Relaxed structures from a DFT study of a free-standing (010) film of 7 cation layers cut from polar orthorhombic (Pca21) ZrO2; polar axis c, bare

They can include metastable forms, forms that only their symmetry keeps from distorting, and reference structures, such as a clean host or a free molecule. Many lattices were held, and may come from another functional. Learned potentials proposed many of the starting structures, and made any amorphous part.

A film (28 O and 14 Zr atoms), relaxed in r2SCAN+rVV10:
42
Lattice="5.0847 0 0 0 5.2732 0 0 0 31.2" pbc="T T F"
O 4.662 0.813 6.986
O 2.119 1.807 6.987
Zr 1.238 0.334 7.978
Zr 3.781 2.285 7.979
O 0.004 3.836 8.814
O 2.547 4.055 8.813
O 0.064 1.317 9.41
O 2.607 1.299 9.411
Zr 1.302 2.854 10.256
Zr 3.845 5.037 10.255
O 3.195 3.305 11.225
O 0.653 4.584 11.228
O 3.23 0.652 12.01
O 0.694 1.96 12.005
Zr 1.35 0.167 12.969
Zr 3.887 2.446 12.965
O 0.068 3.859 13.931
O 2.618 4.024 13.958
O 0.071 1.224 14.33
O 2.621 1.399 14.357
Zr 1.326 2.807 15.307
Zr 3.89 5.113 15.335
O 0.654 4.557 16.284
O 3.116 3.341 16.371
O 0.588 1.846 16.989
O 3.199 0.625 17.058
Zr 1.349 0.188 18.047
Zr 3.966 2.528 17.99
O 0.178 3.881 18.811
O 2.54 1.679 19.195
O 2.579 4.275 19.476
O 0.019 1.308 19.568
Zr 1.27 2.946 20.449
Zr 3.638 0.317 20.667
O 4.978 4.182 21.367
O 2.165 1.407 21.635
O 2.301 3.954 22.236
O 4.614 1.273 22.414
Zr 0.833 5.141 23.147
Zr 3.268 2.461 23.298
O 4.7 3.825 24.029
O 2.062 1.175 24.214

A film (28 O and 14 Zr atoms), relaxed in r2SCAN+rVV10:
42
Lattice="5.0847 0 0 0 5.2732 0 0 0 31.2" pbc="T T F"
O 4.538 0.926 7.006
O 1.996 1.921 7.005
Zr 1.115 0.449 7.998
Zr 3.657 2.399 7.997
O 4.966 3.952 8.831
O 2.423 4.171 8.833
O 2.482 1.416 9.429
O 5.026 1.435 9.43
Zr 1.181 2.971 10.273
Zr 3.722 5.155 10.276
O 3.075 3.423 11.246
O 0.531 4.703 11.243
O 3.115 0.777 12.023
O 0.566 2.085 12.028
Zr 1.222 0.292 12.982
Zr 3.771 2.569 12.987
O 2.488 4.153 13.946
O 5.039 3.988 13.976
O 2.491 1.514 14.348
O 5.041 1.339 14.375
Zr 1.227 2.9 15.348
Zr 3.746 5.205 15.327
O 3.073 3.456 16.297
O 0.45 4.671 16.396
O 3.01 0.894 17.005
O 0.538 2.114 17.071
Zr 1.296 0.23 18.006
Zr 3.773 2.557 18.061
O 2.593 4.139 18.828
O 4.957 1.066 19.21
O 4.972 3.721 19.496
O 2.456 1.477 19.583
Zr 3.665 5.069 20.46
Zr 0.985 2.452 20.705
O 2.078 4.12 21.376
O 4.692 1.227 21.648
O 4.733 3.816 22.23
O 2.123 1.405 22.38
Zr 1.026 5.11 23.141
Zr 3.631 2.405 23.26
O 2.286 3.854 24.026
O 4.817 1.119 24.195

A film (28 O and 14 Zr atoms), relaxed in r2SCAN+rVV10:
42
Lattice="5.0847 0 0 0 5.2732 0 0 0 31.3" pbc="T T F"
O 2.96 0.859 7.02
O 0.417 1.765 7.02
Zr 1.349 0.329 8.034
Zr 3.892 2.294 8.034
O 0.074 3.95 8.868
O 2.616 3.946 8.866
O 2.518 1.3 9.473
O 5.06 1.321 9.472
Zr 1.301 2.859 10.317
Zr 3.844 5.036 10.316
O 3.188 3.304 11.297
O 0.646 4.59 11.299
O 3.233 0.655 12.069
O 0.697 1.959 12.064
Zr 1.357 0.17 13.033
Zr 3.893 2.447 13.029
O 0.075 3.858 13.996
O 2.625 4.028 14.024
O 0.08 1.223 14.394
O 2.63 1.403 14.421
Zr 1.333 2.808 15.374
Zr 3.898 5.114 15.399
O 0.659 4.557 16.349
O 3.122 3.344 16.438
O 3.204 0.628 17.121
O 0.593 1.846 17.054
Zr 1.356 0.189 18.111
Zr 3.972 2.53 18.056
O 0.186 3.882 18.876
O 2.546 1.679 19.26
O 2.587 4.275 19.541
O 0.025 1.309 19.633
Zr 1.276 2.947 20.515
Zr 3.645 0.318 20.733
O 4.985 4.183 21.432
O 2.171 1.408 21.701
O 2.308 3.956 22.302
O 4.621 1.274 22.48
Zr 0.84 5.143 23.213
Zr 3.275 2.463 23.364
O 4.707 3.827 24.094
O 2.069 1.177 24.28
